Relaxed crystal structures

In2SiS3 (P-1), relaxed in HSE06:
{"group": "P-1", "cell": {"a": 6.588, "b": 6.84, "c": 8.337, "alpha": 112.96, "beta": 91.71, "gamma": 100.54}, "sites": [["In", "2i", 0.0154, 0.1533, 0.3469], ["In", "2i", 0.2929, 0.7261, 0.0951], ["Si", "2i", 0.4457, 0.5603, 0.6766], ["S", "2i", 0.1356, 0.5078, 0.7273], ["S", "2i", 0.342, 0.2979, 0.0988], ["S", "2i", 0.4921, 0.7412, 0.5128]]}

AgInSiS4 (I-4), relaxed in HSE06:
{"group": "I-4", "cell": {"a": 5.929, "c": 9.74}, "sites": [["Ag", "2a", 0, 0, 0], ["In", "2b", 0, 0, 0.5], ["Si", "2c", 0, 0.5, 0.25], ["S", "8g", 0.2143, 0.2731, 0.3581]]}

InSiSe3 (P-31m), relaxed in HSE06:
{"group": "P-31m", "cell": {"a": 6.532, "c": 7.534}, "sites": [["In", "2c", "1/3", "2/3", 0], ["Si", "2e", 0, 0, 0.1507], ["Se", "6k", 0.3355, 0, 0.234]]}

AgInSiSe4 (I-4), relaxed in HSE06:
{"group": "I-4", "cell": {"a": 5.828, "c": 10.83}, "sites": [["Ag", "2a", 0, 0, 0], ["In", "2c", 0, 0.5, 0.25], ["Si", "2b", 0, 0, 0.5], ["Se", "8g", 0.1995, 0.2419, 0.627]]}

AgInSiSe4 (I-4), relaxed in HSE06:
{"group": "I-4", "cell": {"a": 6.153, "c": 10.31}, "sites": [["Ag", "2a", 0, 0, 0], ["In", "2b", 0, 0, 0.5], ["Si", "2c", 0, 0.5, 0.25], ["Se", "8g", 0.2257, 0.2659, 0.3559]]}
